Relaxed structures from a DFT study of the etch step (*C)3Si(OH) + HF(g) + HF(g) → (*C)3SiF + HF(g) + H2O(g) (HF replacing OH, with a second HF as the proton's relay) on 4H-SiC(0001), with one OH on each top Si atom

They can include metastable forms and reference structures, such as a clean host or a free molecule. Learned potentials proposed many of the starting structures, and made any amorphous part.

A slab (C48FH23O11Si48), relaxed in r2SCAN+rVV10 with the first 36 atoms held:
131
Lattice="10.6518 0 0 -5.3259 9.2248 0 0 0 27.5" pbc="T T F"
H 0 0 6
H 5.326 0 6
H 2.663 1.538 6
H 7.989 1.538 6
H 0 3.075 6
H 5.326 3.075 6
H -2.663 4.613 6
H 2.663 4.613 6
H 0 6.15 6
H 5.326 6.15 6
H -2.663 7.688 6
H 2.663 7.688 6
C 0 0 7.098
C 5.326 0 7.098
C 2.663 1.537 7.098
C 7.989 1.537 7.098
C 0 3.075 7.098
C 5.326 3.075 7.098
C -2.663 4.612 7.098
C 2.663 4.612 7.098
C 0 6.15 7.098
C 5.326 6.15 7.098
C -2.663 7.687 7.098
C 2.663 7.687 7.098
Si 3.551 0 7.729
Si 8.877 0 7.729
Si 0.888 1.537 7.729
Si 6.214 1.537 7.729
Si -1.775 3.075 7.729
Si 3.551 3.075 7.729
Si 0.888 4.612 7.729
Si 6.213 4.612 7.729
Si -1.775 6.15 7.729
Si 3.551 6.15 7.729
Si -4.438 7.687 7.729
Si 0.888 7.687 7.729
C 3.551 0.001 9.618
C 8.877 0.001 9.616
C 0.888 1.536 9.617
C 6.214 1.536 9.616
C -1.775 3.076 9.617
C 3.55 3.075 9.615
C 0.887 4.611 9.616
C 6.213 4.611 9.617
C -1.776 6.151 9.616
C 3.551 6.151 9.617
C -4.438 7.687 9.617
C 0.888 7.687 9.617
Si 2.663 1.539 10.248
Si 7.989 1.538 10.245
Si 0 3.073 10.246
Si 5.325 3.073 10.244
Si -2.663 4.614 10.244
Si 2.663 4.613 10.244
Si 0 6.149 10.245
Si 5.327 6.15 10.246
Si -2.663 7.689 10.248
Si 2.664 7.689 10.246
Si -5.326 9.223 10.247
Si 0 9.223 10.247
C 2.663 1.541 12.132
C 7.989 1.539 12.128
C 0.001 3.071 12.13
C 5.324 3.07 12.126
C -2.663 4.616 12.127
C 2.663 4.615 12.125
C 0 6.147 12.126
C 5.328 6.148 12.129
C -2.663 7.692 12.132
C 2.664 7.692 12.129
C 0 9.221 12.131
C 5.326 9.221 12.132
Si 1.775 0.006 12.769
Si 7.101 0.004 12.765
Si 4.437 1.531 12.767
Si 9.764 1.532 12.765
Si 1.776 3.081 12.766
Si 7.099 3.077 12.754
Si -0.886 4.609 12.759
Si 4.439 4.609 12.76
Si -3.549 6.156 12.765
Si 1.776 6.154 12.76
Si -0.887 7.682 12.768
Si 4.438 7.682 12.767
C 7.1 3.084 14.644
C -0.886 4.601 14.65
C 4.44 4.601 14.644
C 1.776 6.161 14.642
C 1.777 0.016 14.661
C 7.105 0.014 14.66
C 4.441 1.523 14.662
C 9.767 1.524 14.659
C 1.775 3.09 14.661
C -3.545 6.161 14.661
C -0.885 7.675 14.66
C 4.44 7.673 14.664
Si -2.66 4.62 15.225
Si 2.67 1.557 15.273
Si 7.997 1.554 15.263
Si 0.002 3.063 15.262
Si 5.329 3.066 15.254
Si 2.664 4.629 15.267
Si 0.002 6.138 15.274
Si 5.327 6.135 15.271
Si -2.653 7.705 15.28
Si 2.664 7.694 15.261
Si 0.008 9.206 15.272
Si 5.334 9.207 15.272
F 7.971 4.605 16.832
O 8.099 1.642 16.911
O 2.777 1.652 16.919
O 0.051 3.046 16.919
O 5.431 3.049 16.91
O 2.631 4.619 16.912
O -0.02 6.149 16.913
O 5.287 6.154 16.916
O 2.731 7.714 16.916
O -2.557 7.796 16.919
O -5.228 9.147 16.92
O 0.113 9.129 16.919
H 7.293 1.977 17.333
H 2.011 2.071 17.338
H -0.723 2.605 17.308
H 4.623 2.706 17.325
H 0.087 5.283 17.328
H 5.582 5.337 17.339
H 2.849 5.473 17.31
H -3.363 8.136 17.335
H 1.917 8.063 17.314
H -0.666 8.722 17.332
H 4.659 8.724 17.338

A slab (C48FH23O11Si48), relaxed in r2SCAN+rVV10 with the first 36 atoms held:
131
Lattice="10.6518 0 0 -5.3259 9.2248 0 0 0 27.5" pbc="T T F"
H 0 0 6
H 5.326 0 6
H 2.663 1.538 6
H 7.989 1.538 6
H 0 3.075 6
H 5.326 3.075 6
H -2.663 4.613 6
H 2.663 4.613 6
H 0 6.15 6
H 5.326 6.15 6
H -2.663 7.688 6
H 2.663 7.688 6
C 0 0 7.098
C 5.326 0 7.098
C 2.663 1.537 7.098
C 7.989 1.537 7.098
C 0 3.075 7.098
C 5.326 3.075 7.098
C -2.663 4.612 7.098
C 2.663 4.612 7.098
C 0 6.15 7.098
C 5.326 6.15 7.098
C -2.663 7.687 7.098
C 2.663 7.687 7.098
Si 3.551 0 7.729
Si 8.877 0 7.729
Si 0.888 1.537 7.729
Si 6.214 1.537 7.729
Si -1.775 3.075 7.729
Si 3.551 3.075 7.729
Si 0.888 4.612 7.729
Si 6.213 4.612 7.729
Si -1.775 6.15 7.729
Si 3.551 6.15 7.729
Si -4.438 7.687 7.729
Si 0.888 7.687 7.729
C 3.552 0.001 9.615
C 8.876 0 9.618
C 0.887 1.537 9.617
C 6.214 1.539 9.617
C -1.775 3.074 9.616
C 3.55 3.075 9.617
C 0.887 4.612 9.617
C 6.214 4.613 9.616
C -1.775 6.15 9.617
C 3.55 6.15 9.617
C -4.438 7.688 9.616
C 0.888 7.688 9.617
Si -0.001 -0.001 10.247
Si 5.327 0.001 10.246
Si 2.663 1.537 10.245
Si 7.988 1.537 10.247
Si 0 3.074 10.246
Si 5.326 3.076 10.245
Si -2.662 4.611 10.243
Si 2.662 4.613 10.246
Si 0.001 6.15 10.247
Si 5.325 6.151 10.244
Si -2.662 7.688 10.243
Si 2.663 7.687 10.249
C 5.328 0.002 12.128
C 2.663 1.536 12.127
C 7.988 1.537 12.132
C 0 3.074 12.129
C 5.325 3.078 12.128
C -2.66 4.61 12.126
C 2.662 4.612 12.129
C 0.001 6.151 12.131
C 5.325 6.151 12.126
C -2.662 7.689 12.124
C 2.664 7.687 12.135
C 5.325 9.224 12.131
Si 7.101 0 12.771
Si -0.888 1.536 12.766
Si 4.438 1.54 12.76
Si 1.775 3.073 12.762
Si 7.099 3.074 12.762
Si -0.884 4.613 12.763
Si 4.436 4.616 12.764
Si -3.549 6.15 12.75
Si 1.776 6.149 12.771
Si -0.887 7.691 12.762
Si 4.44 7.686 12.77
Si -3.551 9.223 12.764
C 4.442 1.544 14.649
C -3.545 6.145 14.631
C 7.107 -0.001 14.664
C -0.883 1.531 14.657
C 1.778 3.066 14.652
C 7.101 3.076 14.66
C -0.878 4.612 14.66
C 4.437 4.616 14.656
C 1.78 6.144 14.664
C -0.882 7.696 14.651
C 4.445 7.681 14.666
C -3.546 9.216 14.658
Si -2.655 4.615 15.225
Si 5.337 0.011 15.267
Si 2.674 1.526 15.255
Si 8.002 1.538 15.27
Si 0.012 3.064 15.264
Si 5.327 3.082 15.261
Si 2.668 4.602 15.274
Si 5.337 6.144 15.271
Si 0.012 6.162 15.269
Si -2.649 7.672 15.256
Si 2.673 7.681 15.282
Si -5.316 9.214 15.272
F -2.634 4.621 16.832
O 5.414 0.059 16.913
O 2.815 1.474 16.908
O 8.14 1.602 16.913
O 0.13 3.041 16.91
O 5.381 3.128 16.917
O 2.749 4.535 16.916
O 0.111 6.218 16.915
O 5.435 6.17 16.915
O -2.537 7.577 16.904
O 2.776 7.709 16.919
O -5.202 9.182 16.916
H 4.569 0.29 17.326
H 4.507 3.022 17.321
H 5.382 5.3 17.332
H -0.701 6.538 17.337
H -3.364 7.298 17.327
H 1.985 1.288 17.369
H 7.299 1.603 17.39
H -0.678 2.763 17.364
H 1.91 4.329 17.351
H 1.96 7.483 17.384
H 4.656 8.858 17.366

A slab (C48FH23O11Si48), relaxed in r2SCAN+rVV10 with the first 36 atoms held:
131
Lattice="10.6518 0 0 -5.3259 9.2248 0 0 0 27.5" pbc="T T F"
H 0 0 6
H 5.326 0 6
H 2.663 1.538 6
H 7.989 1.538 6
H 0 3.075 6
H 5.326 3.075 6
H -2.663 4.613 6
H 2.663 4.613 6
H 0 6.15 6
H 5.326 6.15 6
H -2.663 7.688 6
H 2.663 7.688 6
C 0 0 7.098
C 5.326 0 7.098
C 2.663 1.537 7.098
C 7.989 1.537 7.098
C 0 3.075 7.098
C 5.326 3.075 7.098
C -2.663 4.612 7.098
C 2.663 4.612 7.098
C 0 6.15 7.098
C 5.326 6.15 7.098
C -2.663 7.687 7.098
C 2.663 7.687 7.098
Si 3.551 0 7.729
Si 8.876 0 7.729
Si 0.888 1.537 7.729
Si 6.214 1.537 7.729
Si -1.775 3.075 7.729
Si 3.551 3.075 7.729
Si 0.888 4.612 7.729
Si 6.214 4.612 7.729
Si -1.775 6.15 7.729
Si 3.551 6.15 7.729
Si -4.438 7.687 7.729
Si 0.888 7.687 7.729
C 3.551 0 9.617
C 8.877 0.001 9.617
C 0.888 1.536 9.616
C 6.214 1.537 9.617
C -1.775 3.076 9.617
C 3.551 3.075 9.617
C 0.888 4.611 9.617
C 6.214 4.611 9.617
C -1.775 6.151 9.617
C 3.551 6.151 9.617
C -4.438 7.686 9.617
C 0.888 7.687 9.616
Si 2.663 1.538 10.247
Si 7.989 1.539 10.246
Si 0.001 3.073 10.246
Si 5.326 3.073 10.246
Si -2.663 4.614 10.246
Si 2.664 4.613 10.247
Si 0.001 6.149 10.245
Si 5.326 6.148 10.247
Si -2.664 7.688 10.247
Si 2.663 7.689 10.246
Si -5.325 9.224 10.246
Si 0 9.223 10.246
C 2.662 1.54 12.131
C 7.989 1.541 12.129
C 0.001 3.071 12.129
C 5.326 3.071 12.129
C -2.662 4.616 12.13
C 2.664 4.615 12.13
C 0.002 6.147 12.128
C 5.327 6.145 12.131
C -2.663 7.69 12.132
C 2.663 7.691 12.128
C -5.325 9.221 12.129
C 0.001 9.221 12.128
Si 1.775 0.004 12.769
Si 7.102 0.006 12.764
Si 4.438 1.532 12.763
Si 9.765 1.531 12.765
Si 1.776 3.08 12.766
Si 7.1 3.079 12.76
Si -0.884 4.608 12.76
Si 4.439 4.607 12.768
Si -3.552 6.154 12.767
Si 1.777 6.155 12.763
Si -0.887 7.683 12.762
Si 4.438 7.683 12.764
C 4.443 7.673 14.649
C 1.782 0.008 14.666
C 7.107 0.016 14.656
C 4.443 1.523 14.652
C 9.769 1.522 14.655
C 1.78 3.087 14.657
C 7.105 3.088 14.653
C -0.879 4.601 14.653
C 4.443 4.596 14.66
C -3.547 6.158 14.666
C 1.783 6.163 14.655
C -0.881 7.675 14.652
Si -2.653 4.62 15.232
Si 2.676 1.552 15.267
Si 8.002 1.555 15.265
Si 0.012 3.055 15.267
Si 5.335 3.058 15.269
Si 2.674 4.627 15.268
Si 0.016 6.138 15.259
Si 5.329 6.134 15.279
Si -2.646 7.695 15.267
Si 2.677 7.706 15.264
Si 0.012 9.211 15.262
Si 5.335 9.204 15.271
F -2.578 4.629 16.839
O 2.796 1.618 16.914
O 8.099 1.653 16.913
O 0.109 2.978 16.914
O 5.445 2.975 16.912
O 2.771 4.695 16.915
O 0.148 6.087 16.907
O 5.399 6.122 16.916
O -2.496 7.702 16.913
O 2.776 7.787 16.912
O -5.231 9.139 16.916
O 0.117 9.147 16.911
H 1.987 1.932 17.345
H 7.29 2.004 17.32
H -0.677 2.58 17.321
H 4.642 2.627 17.33
H 1.968 5.04 17.334
H 4.628 5.724 17.344
H 1.971 8.137 17.322
H -0.701 8.848 17.337
H 4.629 8.75 17.319
H -0.678 5.953 17.387
H -3.332 7.816 17.388

A slab (C48FH23O11Si48), relaxed in r2SCAN+rVV10 with the first 36 atoms held:
131
Lattice="10.6518 0 0 -5.3259 9.2248 0 0 0 27.5" pbc="T T F"
H 0 0 6
H 5.326 0 6
H 2.663 1.538 6
H 7.989 1.538 6
H 0 3.075 6
H 5.326 3.075 6
H -2.663 4.613 6
H 2.663 4.613 6
H 0 6.15 6
H 5.326 6.15 6
H -2.663 7.688 6
H 2.663 7.688 6
C 0 0 7.098
C 5.326 0 7.098
C 2.663 1.537 7.098
C 7.989 1.537 7.098
C 0 3.075 7.098
C 5.326 3.075 7.098
C -2.663 4.612 7.098
C 2.663 4.612 7.098
C 0 6.15 7.098
C 5.326 6.15 7.098
C -2.663 7.687 7.098
C 2.663 7.687 7.098
Si 3.551 0 7.729
Si 8.877 0 7.729
Si 0.888 1.537 7.729
Si 6.214 1.537 7.729
Si -1.775 3.075 7.729
Si 3.551 3.075 7.729
Si 0.888 4.612 7.729
Si 6.213 4.612 7.729
Si -1.775 6.15 7.729
Si 3.551 6.15 7.729
Si -4.438 7.687 7.729
Si 0.888 7.687 7.729
C 8.876 -0.001 9.617
C 0.888 1.538 9.616
C 6.214 1.539 9.617
C -1.775 3.074 9.617
C 3.551 3.074 9.617
C 0.888 4.613 9.616
C 6.214 4.613 9.617
C -1.775 6.149 9.617
C 3.551 6.149 9.617
C -4.438 7.688 9.616
C 0.888 7.688 9.616
C -1.775 9.224 9.616
Si 0 0.001 10.245
Si 5.327 0.001 10.246
Si 2.663 1.536 10.245
Si 7.988 1.536 10.247
Si 0.001 3.076 10.244
Si 5.326 3.077 10.247
Si 2.664 4.611 10.246
Si 7.989 4.61 10.245
Si 0 6.151 10.245
Si 5.326 6.151 10.245
Si -2.663 7.686 10.245
Si 2.663 7.686 10.246
C 0 0.004 12.127
C 5.327 0.003 12.129
C 2.663 1.533 12.127
C 7.988 1.535 12.131
C 0.002 3.078 12.127
C 5.326 3.079 12.131
C 2.664 4.609 12.129
C 7.989 4.608 12.13
C 0.001 6.154 12.128
C 5.325 6.154 12.128
C -2.663 7.683 12.128
C 2.662 7.684 12.13
Si -0.887 1.542 12.761
Si 4.438 1.542 12.763
Si 1.777 3.069 12.763
Si 7.1 3.07 12.767
Si -0.884 4.617 12.759
Si 4.439 4.618 12.768
Si 1.776 6.145 12.765
Si 7.1 6.145 12.76
Si -0.887 7.693 12.764
Si 4.438 7.693 12.763
Si -3.55 9.219 12.763
Si 1.775 9.22 12.768
C 4.443 1.551 14.648
C -0.881 1.551 14.651
C 1.782 3.061 14.654
C 7.105 3.065 14.667
C -0.88 4.625 14.652
C 4.443 4.629 14.66
C 1.779 6.136 14.656
C 7.104 6.136 14.652
C -0.883 7.703 14.655
C 4.443 7.702 14.652
C -3.546 9.208 14.655
C 1.782 9.214 14.662
Si -2.654 4.604 15.232
Si 0.012 0.015 15.262
Si 5.336 0.022 15.269
Si 2.677 1.518 15.264
Si 8.005 1.526 15.266
Si 0.015 3.088 15.258
Si 5.328 3.091 15.281
Si 2.674 4.597 15.267
Si 0.012 6.17 15.265
Si 5.335 6.168 15.268
Si -2.651 7.67 15.265
Si 2.675 7.671 15.266
F -2.575 4.594 16.838
O 0.114 0.082 16.911
O 5.428 0.091 16.915
O 2.773 1.437 16.911
O 8.152 1.503 16.913
O 0.144 3.142 16.906
O 5.389 3.105 16.917
O 2.769 4.531 16.914
O 0.108 6.246 16.913
O 5.445 6.252 16.912
O -2.556 7.571 16.912
O 2.79 7.601 16.913
H 9.953 0.407 17.329
H 4.643 0.495 17.319
H 1.971 1.075 17.319
H 4.625 3.523 17.339
H 1.972 4.17 17.331
H -0.675 6.648 17.321
H 4.645 6.607 17.33
H -3.365 7.217 17.317
H 1.986 7.263 17.337
H 7.324 1.322 17.38
H -0.675 3.319 17.384
